Relaxed point defects in KNa3Ga4Se6 (C2/m)

Each is one defect in a periodic cell, named by the atoms that it adds and removes. Nearby atoms may have rearranged, and its site needn't be the most stable one. Unless it was free, the lattice is the bulk crystal's, which may come from another functional.

One Ga vacancy (Ga15K4Na12Se24, charge -1), relaxed in r2SCAN+rVV10:
55
Lattice="-5.7679 -5.9883 8.3342 -5.7679 5.9883 8.3342 -8.062 -5.9883 -8.329" pbc="T T T"
Na -9.109 -3.967 -4.454
Se -4.746 -3.822 -2.362
Se -7.919 -5.968 -2.261
Se -11.601 -3.822 -2.27
Se -8.148 -2.132 -2.32
Se -11.765 -8.166 -1.863
Ga -3.479 -2.005 -1.27
Ga -6.921 -3.96 -1.243
Ga -10.347 -2.004 -1.219
K -10.32 -5.93 0.033
Ga -6.924 -3.953 1.207
Ga -13.813 -3.932 1.242
Ga -10.35 -1.998 1.242
Ga -3.483 -1.996 1.19
Se -12.653 -9.7 1.785
Se -12.929 -6.043 1.942
Se -9.121 -8.151 2.245
Se -9.09 -3.815 2.337
Se -12.559 -2.083 2.304
Se -5.696 -2.109 2.26
Se -9.345 -0.009 2.291
Se -2.523 0.001 2.26
Na -11.614 -7.864 3.897
Na -15.006 -6.086 3.926
Na -11.584 -4.176 4.028
Na -11.586 0.041 4.082
Na -8.044 -5.995 4.205
Na -15.061 -1.861 4.22
Na -8.044 1.827 4.201
Na -4.711 -3.994 4.366
Na -7.974 -1.902 4.385
Na -4.569 -0.109 4.404
Se -17.075 -6.009 6.023
Se -10.261 -6.023 5.995
Se -13.892 -3.828 5.98
Se -10.471 -2.169 5.998
Se -7.045 3.813 5.99
Se -6.962 -3.77 6.453
Se -6.637 -0.146 6.498
Ga -16.069 -3.996 7.092
Ga -9.286 -4.037 7.1
Ga -12.653 -2.01 7.08
Ga -5.775 2.028 7.156
Ga -5.801 -2.156 8.215
K -12.682 -5.919 8.308
K -9.327 0.083 8.281
K -5.772 5.806 8.3
Ga -16.106 -4.029 9.495
Ga -9.284 -3.983 9.504
Ga -12.685 -2.016 9.539
Se -7.801 -2.152 10.071
Se -11.697 0.024 10.572
Se -8.014 2.192 10.617
Se -11.451 -3.826 10.653
Na -10.3 -1.873 12.424

One Ga vacancy (Ga15K4Na12Se24, charge -3), relaxed in r2SCAN+rVV10:
55
Lattice="-5.7679 -5.9883 8.3342 -5.7679 5.9883 8.3342 -8.062 -5.9883 -8.329" pbc="T T T"
Na -9.123 -4.038 -4.341
Se -8.144 -2.155 -2.275
Se -11.538 -8.167 -2.187
Se -7.917 -5.99 -2.226
Se -11.601 -3.838 -2.248
Ga -6.902 -3.986 -1.221
Ga -10.365 -2.014 -1.209
Ga -3.458 -1.981 -1.239
K -10.438 -6.037 0.007
K -6.91 -0.024 0
Ga -13.831 -7.999 0.052
Ga -6.936 -3.991 1.214
Ga -13.79 -3.945 1.212
Ga -10.364 -1.987 1.232
Ga -3.458 -2.014 1.203
Se -12.516 -9.874 2.222
Se -12.841 -5.902 2.18
Se -12.599 -2.017 2.231
Se -9.128 -8.133 2.264
Se -9.144 -3.867 2.27
Se -5.687 -2.154 2.251
Se -9.26 -0.057 2.264
Se -2.521 -0.008 2.253
Na -11.587 -7.86 4.021
Na -15.02 -6.101 3.983
Na -11.598 -4.088 4.071
Na -11.545 0.072 4.075
Na -8.046 -5.904 4.259
Na -4.709 -4.035 4.34
Na -15.087 -1.944 4.275
Na -8.001 -1.875 4.312
Na -4.579 -0.106 4.346
Na -8.012 1.9 4.259
Se -10.476 -2.147 6.034
Se -17.076 -6.001 6.077
Se -10.338 -6.047 6.058
Se -13.827 -3.913 6.078
Se -7.077 -3.882 6.135
Se -6.767 0.091 6.141
Se -10.452 2.118 6.078
Se -7 3.979 6.077
Ga -16.072 -3.953 7.121
Ga -9.24 -4.046 7.083
Ga -12.655 -2.029 7.11
Ga -5.819 2.046 7.102
K -5.766 -5.868 8.33
K -9.169 -0.049 8.311
Ga -9.305 -3.962 9.53
Ga -16.133 -4.052 9.569
Ga -12.7 -2.03 9.555
Se -8.05 -2.183 10.484
Se -11.531 -3.902 10.612
Se -11.678 0.002 10.559
Se -7.996 2.152 10.587
Na -10.265 -1.932 12.389

One Ga vacancy (Ga15K4Na12Se24, charge -2, atomic moments summing to 0.7 μB), relaxed in r2SCAN+rVV10:
55
Lattice="-5.7679 -5.9883 8.3342 -5.7679 5.9883 8.3342 -8.062 -5.9883 -8.329" pbc="T T T"
Na -9.102 -4.01 -4.414
Se -7.91 -5.98 -2.257
Se -11.599 -3.823 -2.271
Se -8.139 -2.14 -2.309
Se -11.659 -8.179 -2.026
Ga -3.467 -1.992 -1.27
Ga -6.91 -3.971 -1.242
Ga -10.346 -2.011 -1.221
K -10.373 -5.986 0.013
Ga -6.928 -3.977 1.203
Ga -13.805 -3.929 1.207
Ga -10.357 -1.995 1.235
Ga -3.478 -2.009 1.186
Se -12.573 -9.795 1.993
Se -12.9 -5.977 2.029
Se -9.119 -8.146 2.258
Se -9.114 -3.847 2.297
Se -12.58 -2.052 2.264
Se -5.697 -2.135 2.251
Se -9.284 -0.043 2.274
Se -2.528 -0.013 2.251
Na -11.599 -7.868 3.943
Na -15.029 -6.098 3.934
Na -11.604 -4.141 4.027
Na -11.593 0.106 4.018
Na -8.015 -5.911 4.247
Na -4.713 -4.025 4.342
Na -15.135 -1.906 4.29
Na -8.001 -1.885 4.34
Na -8.012 1.841 4.261
Na -4.58 -0.099 4.362
Se -17.075 -6.009 6.047
Se -10.298 -6.031 6.011
Se -13.858 -3.875 6.019
Se -10.479 -2.155 6.003
Se -10.482 2.141 6.014
Se -7.022 3.923 6.013
Se -7.024 -3.804 6.315
Se -6.708 -0.003 6.286
Ga -16.063 -3.988 7.109
Ga -9.282 -4.034 7.093
Ga -12.653 -2.022 7.087
Ga -5.8 2.062 7.104
Ga -5.795 -2.07 8.231
K -12.677 -5.968 8.311
K -9.25 0.018 8.288
K -5.768 5.949 8.314
Ga -16.104 -4.047 9.538
Ga -9.316 -3.984 9.521
Ga -12.697 -2.023 9.545
Se -7.943 -2.179 10.278
Se -11.509 -3.874 10.634
Se -11.681 0.011 10.56
Se -8.002 2.178 10.595
Na -10.214 -1.912 12.342

One Se vacancy (Ga16K4Na12Se23, charge +2), relaxed in r2SCAN+rVV10:
55
Lattice="-5.7679 -5.9883 8.3342 -5.7679 5.9883 8.3342 -8.062 -5.9883 -8.329" pbc="T T T"
Na -9.244 -4.239 -4.237
Se -11.602 -8.132 -2.29
Se -4.735 -3.801 -2.316
Se -7.918 -5.985 -2.218
Se -11.58 -3.84 -2.234
Ga -3.438 -1.972 -1.215
Ga -6.656 -4.319 -1.056
Ga -10.799 -1.949 -1.036
K -10.41 -6.032 0.006
Ga -13.83 -8.003 1.219
Ga -13.842 -3.99 1.211
Ga -3.482 -2.011 1.199
Ga -6.946 -3.931 1.319
Ga -10.338 -1.984 1.342
Se -9.114 -8.129 2.246
Se -12.622 -2.093 2.205
Se -5.708 -2.093 2.248
Se -9.334 0.014 2.244
Se -2.496 -0.015 2.228
Se -12.585 -9.811 2.333
Se -12.85 -5.983 2.258
Se -9.169 -3.887 2.258
Na -11.355 -7.788 4.031
Na -15.095 -5.867 4.03
Na -4.647 -4.065 4.14
Na -11.524 -0.009 4.15
Na -8.026 -6.007 4.186
Na -11.565 -4.076 4.162
Na -15.009 -1.935 4.152
Na -8.084 -1.895 4.186
Na -4.632 -0.004 4.153
Na -8.01 1.895 4.156
Se -10.47 -2.124 6.037
Se -17.113 -5.99 6.068
Se -10.229 -5.977 6.09
Se -13.937 -3.911 6.071
Se -7.001 -3.847 6.051
Se -6.754 -0.014 6.072
Se -6.992 3.861 6.075
Ga -9.212 -3.956 7.106
Ga -16.146 -3.946 7.146
Ga -12.659 -2.091 7.109
Ga -5.747 -2.019 7.111
Ga -5.815 1.982 7.118
K -5.835 -5.88 8.349
K -9.128 -0.078 8.339
K -12.639 -5.931 8.37
Ga -9.226 -3.968 9.545
Ga -12.683 -2.026 9.534
Ga -16.165 -3.975 9.574
Se -11.662 0.012 10.503
Se -11.428 -3.829 10.609
Se -8.012 2.141 10.561
Se -7.951 -2.169 10.655
Na -10.384 -1.892 12.487

One Se vacancy (Ga16K4Na12Se23, charge -2), relaxed in r2SCAN+rVV10:
55
Lattice="-5.7679 -5.9883 8.3342 -5.7679 5.9883 8.3342 -8.062 -5.9883 -8.329" pbc="T T T"
Na -9.208 -4.061 -4.033
Se -11.629 -3.892 -2.272
Se -11.605 -8.02 -2.201
Se -7.908 -6.002 -2.232
Ga -9.934 -1.952 -1.659
Ga -7.038 -3.556 -1.576
Ga -3.399 -2.076 -1.208
K -10.349 -5.867 0.032
K -7.026 -0.201 -0.028
K -13.802 -0.014 0.072
Ga -10.325 -2.063 0.947
Ga -6.946 -3.994 0.992
Ga -13.845 -3.985 1.241
Ga -3.483 -2.004 1.232
Ga -13.85 -8.016 1.262
Se -9.164 -8.097 2.246
Se -12.567 -2.16 2.222
Se -9.411 0.005 2.242
Se -12.607 -9.832 2.343
Se -12.891 -6.021 2.332
Se -9.106 -3.835 2.311
Se -5.674 -2.134 2.272
Se -2.442 0.002 2.256
Na -8.073 -5.954 4.143
Na -11.478 -4.085 4.118
Na -8.07 -1.892 4.148
Na -15.139 -5.959 4.237
Na -4.644 -4.042 4.177
Na -14.914 -1.893 4.194
Na -11.519 -0.023 4.202
Na -4.621 0.013 4.197
Na -8.081 1.907 4.17
Na -11.432 -7.987 4.257
Se -10.234 -6.022 6.134
Se -17.353 -5.854 6.104
Se -13.95 -3.932 6.13
Se -7.012 -3.863 6.133
Se -10.487 -2.168 6.086
Se -6.836 -0.03 6.141
Se -10.252 2.02 6.103
Se -6.937 3.881 6.111
Ga -16.234 -3.982 7.117
Ga -9.243 -3.988 7.148
Ga -12.725 -2.018 7.128
Ga -5.731 1.972 7.126
Ga -5.766 -1.996 7.151
K -9.273 -0.025 8.39
Ga -16.157 -3.995 9.56
Ga -9.253 -4.006 9.583
Ga -12.689 -2.014 9.559
Se -11.492 -3.926 10.578
Se -8.01 -2.16 10.649
Se -11.684 -0.037 10.578
Se -8 2.14 10.635
Na -10.399 -1.906 12.53

One Se vacancy (Ga16K4Na12Se23, charge +1, atomic moments summing to 0.6 μB), loosely relaxed in r2SCAN+rVV10:
55
Lattice="-5.7679 -5.9883 8.3342 -5.7679 5.9883 8.3342 -8.062 -5.9883 -8.329" pbc="T T T"
Na -9.26 -4.157 -4.249
Se -11.599 -8.268 -2.285
Se -8.024 -5.943 -2.215
Se -11.532 -3.933 -2.221
Se -5.086 -3.657 -2.196
Ga -7.375 -3.792 -1.161
Ga -9.971 -2.322 -1.16
Ga -3.565 -1.968 -1.227
K -10.419 -6.1 0.024
K -6.912 -0.011 0.039
Ga -13.84 -7.991 1.206
Ga -13.832 -3.957 1.197
Ga -3.499 -1.982 1.195
Ga -7.009 -3.956 1.303
Ga -10.312 -2.076 1.31
Se -12.843 -5.968 2.232
Se -12.585 -2.098 2.19
Se -2.453 0.015 2.165
Se -12.6 -9.82 2.281
Se -5.7 -2.138 2.278
Se -9.381 -0.023 2.27
Se -9.176 -3.925 2.408
Na -11.389 -7.775 4.015
Na -15.034 -5.831 4.029
Na -4.605 -4.159 4.146
Na -8.031 -6.029 4.196
Na -11.565 -4.033 4.179
Na -15.012 -1.884 4.177
Na -8.05 -1.885 4.191
Na -4.559 -0.025 4.179
Na -11.573 0.071 4.217
Na -8.092 1.858 4.181
Se -10.456 -2.057 6.045
Se -10.252 -5.919 6.086
Se -7.003 -3.866 6.069
Se -13.861 -3.848 6.089
Se -6.72 -0.016 6.088
Se -7.09 3.807 6.061
Se -16.807 -6.236 6.176
Ga -16.073 -4.074 7.128
Ga -9.225 -3.922 7.104
Ga -12.657 -1.961 7.113
Ga -5.738 -2.044 7.107
Ga -5.748 2.007 7.1
K -19.518 -5.993 8.256
K -9.25 0.103 8.264
Ga -9.237 -3.94 9.535
Ga -12.671 -2.008 9.544
Ga -16.152 -4.012 9.557
Se -11.675 0.023 10.516
Se -11.437 -3.836 10.608
Se -14.881 -2.174 10.583
Se -7.984 -2.101 10.596
Se -7.994 2.178 10.555
Na -10.352 -1.935 12.572

One Se vacancy (Ga16K4Na12Se23, charge -1, atomic moments summing to 0.6 μB), relaxed in r2SCAN+rVV10:
55
Lattice="-5.7679 -5.9883 8.3342 -5.7679 5.9883 8.3342 -8.062 -5.9883 -8.329" pbc="T T T"
Na -9.237 -4.108 -4.101
Se -11.591 -3.89 -2.264
Se -11.605 -8.111 -2.244
Se -7.945 -5.994 -2.237
Se -4.736 -3.834 -2.231
Ga -7.224 -3.652 -1.402
Ga -9.914 -2.118 -1.439
Ga -3.463 -2.034 -1.213
K -10.37 -5.941 0.027
K -6.969 -0.128 0.02
K -13.775 -0.015 0.004
Ga -6.985 -3.978 1.1
Ga -10.318 -2.069 1.073
Ga -13.842 -8.007 1.239
Ga -13.833 -3.971 1.222
Ga -3.487 -1.998 1.222
Se -9.148 -8.115 2.243
Se -12.569 -2.133 2.207
Se -9.401 -0.006 2.248
Se -2.441 0.007 2.225
Se -12.607 -9.832 2.315
Se -12.862 -6.001 2.29
Se -5.681 -2.159 2.28
Se -9.139 -3.865 2.353
Na -11.506 -4.057 4.148
Na -11.429 -7.894 4.156
Na -8.061 -5.979 4.16
Na -15.075 -5.926 4.16
Na -4.61 -4.118 4.185
Na -14.945 -1.899 4.182
Na -8.06 -1.894 4.161
Na -11.536 -0.007 4.193
Na -4.606 0.003 4.187
Na -8.141 1.9 4.199
Se -17.134 -6.004 6.118
Se -10.239 -5.977 6.125
Se -13.904 -3.913 6.119
Se -7.003 -3.866 6.114
Se -10.464 -2.116 6.077
Se -6.797 -0.016 6.116
Se -6.998 3.849 6.084
Ga -16.168 -4.012 7.116
Ga -9.236 -3.957 7.138
Ga -12.693 -2.001 7.124
Ga -5.758 -2.006 7.132
Ga -5.729 1.99 7.114
K -9.27 0.042 8.333
Ga -16.154 -3.996 9.556
Ga -9.25 -3.981 9.572
Ga -12.683 -2.008 9.555
Se -11.683 -0.005 10.547
Se -11.475 -3.888 10.599
Se -7.995 -2.135 10.628
Se -7.99 2.149 10.604
Na -10.395 -1.91 12.533

One interstitial K atom (Ga16K5Na12Se24, charge +1), relaxed in r2SCAN+rVV10:
57
Lattice="-5.7679 -5.9883 8.3342 -5.7679 5.9883 8.3342 -8.062 -5.9883 -8.329" pbc="T T T"
Na -9.163 -4.086 -4.134
Se -11.643 -8.334 -2.406
Se -11.638 -3.675 -2.386
Se -7.821 -6.002 -2.226
Se -8.101 -2.135 -2.246
Ga -6.852 -3.944 -1.186
Ga -10.298 -2.02 -1.17
Ga -3.436 -1.988 -1.172
K -11.637 -6.005 -0.486
K -6.877 -0.015 0.037
K -13.772 -0.02 0.051
K -9.007 -6.002 0.585
Ga -13.802 -8.059 1.275
Ga -13.807 -3.951 1.269
Ga -6.84 -3.841 1.275
Ga -10.337 -2.028 1.265
Ga -3.377 -1.992 1.252
Se -9.338 -0.016 2.239
Se -12.549 -9.871 2.333
Se -12.837 -6.003 2.322
Se -12.549 -2.138 2.314
Se -5.583 -2.091 2.324
Se -2.355 -0.013 2.292
Se -9.001 -3.672 2.503
Na -4.632 -4.231 4.115
Na -11.484 -7.917 4.219
Na -14.975 -5.999 4.225
Na -8.063 -6.009 4.221
Na -11.49 -4.083 4.223
Na -14.92 -1.928 4.203
Na -11.448 -0.023 4.2
Na -4.52 -0.017 4.209
Na -7.955 -1.787 4.317
Na -7.973 1.746 4.311
Se -10.237 -6.003 6.122
Se -13.868 -3.88 6.111
Se -7.005 -3.925 6.102
Se -10.404 -2.141 6.141
Se -7.007 3.893 6.075
Se -17.078 -6.003 6.189
Se -6.637 -0.018 6.21
Se -10.406 2.115 6.15
Ga -5.746 -2.174 7.146
Ga -5.755 2.147 7.138
Ga -16.077 -3.993 7.164
Ga -9.214 -4.026 7.166
Ga -12.613 -2.066 7.155
K -9.174 -0.011 8.377
Ga -16.114 -3.997 9.599
Ga -9.155 -4.027 9.589
Ga -12.6 -2.178 9.615
Se -11.718 -0.013 10.547
Se -7.954 -2.143 10.604
Se -7.95 2.118 10.618
Se -11.351 -3.926 10.68
Se -14.777 -2.339 10.82
Na -10.38 -1.784 12.445

One interstitial Ga atom (Ga17K4Na12Se24, charge +3), relaxed in r2SCAN+rVV10:
57
Lattice="-5.7679 -5.9883 8.3342 -5.7679 5.9883 8.3342 -8.062 -5.9883 -8.329" pbc="T T T"
Na -9.292 -4.102 -4.174
Se -11.596 -8.123 -2.319
Se -7.914 -5.991 -2.334
Se -11.595 -3.855 -2.3
Se -8.18 -2.142 -2.187
Ga -3.468 -2.074 -1.308
Ga -6.977 -4.039 -1.217
Ga -10.4 -2.031 -1.22
K -10.357 -5.991 -0.254
Ga -13.788 -8.134 1.205
Ga -6.846 -4.076 1.201
Ga -13.795 -3.856 1.205
Ga -10.493 -1.951 1.204
Ga -3.518 -1.963 1.153
Se -5.738 -2.164 2.215
Se -9.322 0.002 2.175
Se -2.534 0.001 2.204
Se -12.665 -9.985 2.28
Se -9.189 -8.031 2.325
Se -12.661 -2.006 2.269
Se -12.629 -6 2.355
Se -9.174 -3.935 2.372
Ga -10.247 -5.99 3.1
Na -4.528 -4.046 4.124
Na -4.673 -0.005 4.128
Na -14.989 -5.987 4.205
Na -15.05 -1.884 4.161
Na -8.068 -1.852 4.22
Na -11.446 -0.001 4.178
Na -8.082 1.853 4.204
Na -11.82 -8.242 4.344
Na -11.823 -3.739 4.346
Na -7.482 -5.983 4.487
Se -10.167 -5.979 5.674
Se -6.982 -3.771 6.117
Se -10.473 -2.03 6.124
Se -6.743 -0.003 6.133
Se -10.477 2.036 6.141
Se -6.991 3.761 6.088
Se -17.163 -5.989 6.152
Se -13.943 -3.848 6.165
Ga -9.233 -3.898 7.03
Ga -16.174 -3.954 7.108
Ga -5.682 -1.951 7.117
Ga -12.733 -1.948 7.123
Ga -5.693 1.955 7.113
K -12.573 -5.986 8.27
K -5.884 -6 8.284
K -9.132 0.004 8.35
Ga -16.276 -4.05 9.53
Ga -9.296 -4.028 9.49
Ga -12.6 -1.921 9.542
Se -7.964 -2.157 10.508
Se -7.967 2.162 10.525
Se -11.495 -3.822 10.585
Se -11.554 0 10.586
Na -10.291 -1.931 12.472

One interstitial Ga atom (Ga17K4Na12Se24, charge -1), loosely relaxed in r2SCAN+rVV10:
57
Lattice="-5.7679 -5.9883 8.3342 -5.7679 5.9883 8.3342 -8.062 -5.9883 -8.329" pbc="T T T"
Na -9.399 -4.064 -4.125
Se -11.761 -7.881 -2.66
Se -8.21 -2.131 -2.33
Se -7.94 -5.993 -2.186
Se -4.729 -3.756 -2.228
Se -11.509 -3.744 -2.018
Ga -6.978 -3.948 -1.226
Ga -3.398 -1.942 -1.218
Ga -10.3 -1.779 -1.029
K -6.438 -0.33 -0.366
K -10.465 -6.232 -0.014
K -13.786 -0.041 0.1
Ga -13.845 -7.888 1.218
Ga -6.971 -3.999 1.186
Ga -3.48 -1.976 1.225
Ga -13.798 -3.893 1.267
Ga -10.215 -1.911 1.454
Se -9.193 -4.072 2.177
Se -5.721 -2.139 2.214
Se -12.842 -5.908 2.308
Se -12.545 -2.064 2.324
Se -2.499 0.04 2.254
Se -12.816 -9.741 2.367
Se -9.202 -0.451 3.1
Na -7.946 -6.131 4.024
Na -4.82 0.102 4.048
Na -11.497 -7.841 4.12
Na -4.608 -4.111 4.104
Na -14.953 -1.829 4.132
Na -15.014 -5.94 4.189
Na -11.551 -4.019 4.211
Na -7.861 -2.408 4.249
Na -11.649 0.149 4.2
Na -8.106 1.909 4.368
Se -9.987 -5.938 5.894
Se -13.999 -3.796 6.025
Se -17.154 -5.894 6.115
Se -10.461 -2.14 6.131
Se -6.944 3.895 6.122
Se -6.786 0.099 6.176
Se -6.883 -3.899 6.303
Ga -16.336 -3.612 6.998
Ga -9.2 -3.957 7.148
Ga -12.698 -2.067 7.139
Ga -5.676 -1.894 7.101
Ga -5.706 2.051 7.19
K -9.248 0.08 8.291
Ga -16.586 -4.164 9.362
Ga -14.26 -4.84 9.587
Ga -9.253 -3.943 9.564
Ga -12.712 -2.026 9.565
Se -8.051 -2.038 10.512
Se -11.628 0.027 10.49
Se -14.894 -2.318 10.629
Se -7.993 2.188 10.587
Se -11.378 -3.732 10.733
Na -10.277 -1.833 12.623

One interstitial Ga atom (Ga17K4Na12Se24, charge -3), relaxed in r2SCAN+rVV10:
57
Lattice="-5.7679 -5.9883 8.3342 -5.7679 5.9883 8.3342 -8.062 -5.9883 -8.329" pbc="T T T"
Na -9.49 -4.041 -4.009
Se -11.714 -7.937 -2.692
Se -7.8 -6.034 -2.237
Se -8.128 -2.142 -2.227
Se -11.553 -3.689 -2.056
Ga -6.885 -4.005 -1.172
Ga -3.4 -1.97 -1.202
Ga -10.279 -1.755 -1.086
K -10.311 -6.127 -0.119
K -13.57 0.045 0.119
Ga -11.351 -9.075 0.854
Ga -3.449 -1.97 1.227
Ga -13.953 -7.994 1.3
Ga -6.79 -4.079 1.253
Ga -13.777 -3.942 1.276
Ga -10.185 -2.017 1.351
Se -12.789 -5.972 2.222
Se -9.091 -4.058 2.151
Se -5.689 -2.065 2.178
Se -2.418 0.036 2.198
Se -12.474 -2.107 2.26
Se -9.31 -8.215 2.361
Se -13.052 -9.841 2.641
Se -9.107 -0.407 2.81
Na -7.978 -6.156 4.017
Na -4.57 -4.14 4.074
Na -11.233 -4.039 4.062
Na -14.907 -1.784 4.066
Na -11.522 0.126 4.12
Na -4.744 0.09 4.071
Na -11.597 -7.889 4.197
Na -14.957 -5.998 4.158
Na -7.779 -2.235 4.315
Na -8.047 1.886 4.269
Se -13.596 -3.873 5.508
Se -10.064 -5.962 6.012
Se -10.274 -2.101 6.114
Se -10.426 2.182 6.094
Se -6.936 3.897 6.148
Se -16.962 -5.773 6.179
Se -6.739 0.033 6.217
Se -6.852 -3.964 6.284
Ga -15.66 -3.447 6.981
Ga -12.6 -2.19 7.016
Ga -9.142 -3.967 7.181
Ga -5.529 -2.02 7.195
Ga -5.737 2.022 7.197
K -12.449 -6.094 8.161
K -9.265 0.06 8.357
Ga -13.349 -3.154 9.145
Ga -15.265 -4.732 9.348
Ga -9.321 -3.945 9.608
Se -8.197 -2.032 10.618
Se -11.582 0.026 10.583
Se -7.961 2.181 10.584
Se -11.454 -3.806 10.735
Na -10.37 -1.723 12.616

One interstitial Ga atom (Ga17K4Na12Se24, charge +2, atomic moments summing to 0.7 μB), relaxed in r2SCAN+rVV10:
57
Lattice="-5.7679 -5.9883 8.3342 -5.7679 5.9883 8.3342 -8.062 -5.9883 -8.329" pbc="T T T"
Na -9.261 -4.106 -4.171
Se -11.605 -8.123 -2.326
Se -7.897 -5.989 -2.313
Se -11.604 -3.857 -2.308
Se -8.182 -2.135 -2.209
Ga -6.945 -4.014 -1.228
Ga -10.414 -2.017 -1.237
Ga -3.449 -2.044 -1.243
K -10.365 -5.992 -0.25
Ga -13.816 -8.08 1.202
Ga -6.856 -4.029 1.192
Ga -13.825 -3.899 1.196
Ga -3.492 -1.985 1.196
Ga -10.472 -1.95 1.184
Se -9.152 -8.131 2.225
Se -5.717 -2.146 2.241
Se -9.335 -0.003 2.177
Se -2.499 0 2.229
Se -12.639 -9.924 2.278
Se -12.758 -5.985 2.258
Se -9.152 -3.85 2.27
Se -12.645 -2.054 2.265
Ga -10.245 -5.998 3.083
Na -4.554 -4.064 4.124
Na -4.655 -0.002 4.135
Na -15.007 -5.986 4.183
Na -15.028 -1.882 4.162
Na -8.066 -1.871 4.205
Na -11.457 0.001 4.169
Na -8.082 1.863 4.194
Na -11.788 -8.162 4.341
Na -11.795 -3.819 4.333
Na -7.562 -5.981 4.49
Se -10.137 -5.979 5.928
Se -17.177 -5.991 6.1
Se -13.946 -3.853 6.139
Se -6.983 -3.789 6.116
Se -10.454 -2.074 6.103
Se -6.753 -0.002 6.119
Se -10.459 2.076 6.128
Se -6.993 3.782 6.085
Ga -16.188 -3.97 7.09
Ga -9.218 -3.93 7.097
Ga -12.698 -1.969 7.107
Ga -5.704 -1.965 7.112
Ga -5.714 1.972 7.105
K -12.598 -5.985 8.293
K -5.845 -5.995 8.304
K -9.164 -0.002 8.351
Ga -16.245 -4.053 9.509
Ga -9.263 -4.002 9.536
Ga -12.609 -1.968 9.526
Se -11.476 -3.839 10.601
Se -7.97 -2.141 10.559
Se -11.621 -0.001 10.582
Se -7.973 2.143 10.562
Na -10.318 -1.921 12.469

One interstitial Ga atom (Ga17K4Na12Se24, charge -2, atomic moments summing to 0.6 μB), loosely relaxed in r2SCAN+rVV10:
57
Lattice="-5.7679 -5.9883 8.3342 -5.7679 5.9883 8.3342 -8.062 -5.9883 -8.329" pbc="T T T"
Na -9.371 -4.046 -4.089
Se -11.697 -8.051 -2.602
Se -7.837 -6.027 -2.205
Se -11.569 -3.722 -2.159
Se -8.142 -2.141 -2.247
Ga -6.896 -3.986 -1.164
Ga -3.407 -1.983 -1.201
Ga -10.302 -1.852 -1.106
K -6.662 -0.129 -0.155
K -10.307 -5.932 -0.098
K -13.672 -0.013 0.08
Ga -11.239 -8.774 0.863
Ga -3.456 -1.984 1.23
Ga -13.876 -8.008 1.27
Ga -6.828 -4.063 1.265
Ga -13.802 -3.957 1.264
Ga -10.244 -2.027 1.339
Se -9.102 -3.999 2.238
Se -5.69 -2.074 2.21
Se -2.401 0.013 2.214
Se -12.81 -5.971 2.253
Se -12.52 -2.13 2.279
Se -9.214 -8.188 2.388
Se -12.887 -9.907 2.492
Se -9.213 -0.302 2.692
Na -4.633 -4.146 4.039
Na -7.949 -6.084 4.071
Na -11.37 -4.08 4.111
Na -14.935 -1.825 4.113
Na -4.66 0.026 4.127
Na -11.585 -7.919 4.195
Na -14.97 -5.984 4.163
Na -11.551 0.085 4.168
Na -7.867 -2.133 4.276
Na -8.045 1.859 4.28
Se -13.745 -3.863 5.727
Se -10.087 -5.98 6.008
Se -10.317 -2.127 6.063
Se -10.44 2.165 6.106
Se -6.953 3.872 6.126
Se -17.055 -5.873 6.158
Se -6.898 -3.943 6.221
Se -6.745 0.024 6.179
Ga -15.922 -3.742 7.002
Ga -12.579 -2.114 7.06
Ga -5.622 -2.001 7.149
Ga -9.167 -3.982 7.151
Ga -5.728 2.018 7.172
K -9.259 0.03 8.342
Ga -14.953 -4.525 9.305
Ga -13.046 -2.985 9.288
Ga -9.243 -3.964 9.591
Se -11.62 -0.004 10.532
Se -8.092 -2.051 10.574
Se -7.978 2.159 10.586
Se -11.336 -3.833 10.813
Na -10.363 -1.725 12.551

One interstitial Se atom (Ga16K4Na12Se25, charge +2), loosely relaxed in r2SCAN+rVV10:
57
Lattice="-5.7679 -5.9883 8.3342 -5.7679 5.9883 8.3342 -8.062 -5.9883 -8.329" pbc="T T T"
Na -9.298 -4.094 -4.113
Se -11.704 -7.984 -2.502
Se -8.158 -2.118 -2.26
Se -7.924 -5.978 -2.218
Se -11.603 -3.808 -2.21
Ga -6.871 -3.958 -1.242
Ga -10.317 -2.023 -1.153
Ga -3.434 -2.038 -1.217
K -10.417 -6.038 -0.029
Ga -13.789 -7.972 1.205
Ga -6.894 -3.962 1.174
Ga -3.458 -2.033 1.221
Ga -13.864 -4 1.262
Ga -10.382 -2.099 1.275
Se -9.098 -3.939 2.232
Se -5.705 -2.097 2.205
Se -2.477 0 2.233
Se -12.659 -9.95 2.268
Se -12.808 -6.007 2.262
Se -12.569 -2.191 2.326
Se -9.14 -8.098 2.409
Se -9.288 -0.179 2.446
Na -15.034 -6.123 4.097
Na -11.335 -4.16 4.1
Na -4.72 -4.062 4.077
Na -14.926 -1.746 4.068
Na -4.682 0.083 4.072
Na -11.633 -7.853 4.239
Na -7.936 -2.028 4.22
Na -7.974 -5.923 4.266
Na -11.53 -0.112 4.266
Na -7.975 1.825 4.255
Se -13.843 -3.875 5.9
Se -10.343 -2.14 6.022
Se -10.452 2.133 6.015
Se -17.218 -5.992 6.138
Se -10.21 -6.007 6.109
Se -6.741 -0.007 6.119
Se -6.993 3.837 6.053
Se -6.938 -3.921 6.157
Ga -16.26 -3.882 6.407
Ga -9.195 -4.02 7.127
Ga -5.769 -2.015 7.114
Ga -12.489 -1.859 7.081
Ga -5.764 2.018 7.155
K -12.702 -5.985 8.334
Se -14.821 -3.26 8.325
K -9.172 0.076 8.341
K -5.812 5.855 8.379
Ga -9.206 -3.996 9.534
Ga -12.486 -1.957 9.557
Ga -16.144 -4.189 10.203
Se -7.949 -2.154 10.55
Se -11.432 -3.848 10.594
Se -11.63 0.046 10.591
Se -7.986 2.149 10.694
Na -10.372 -1.904 12.486
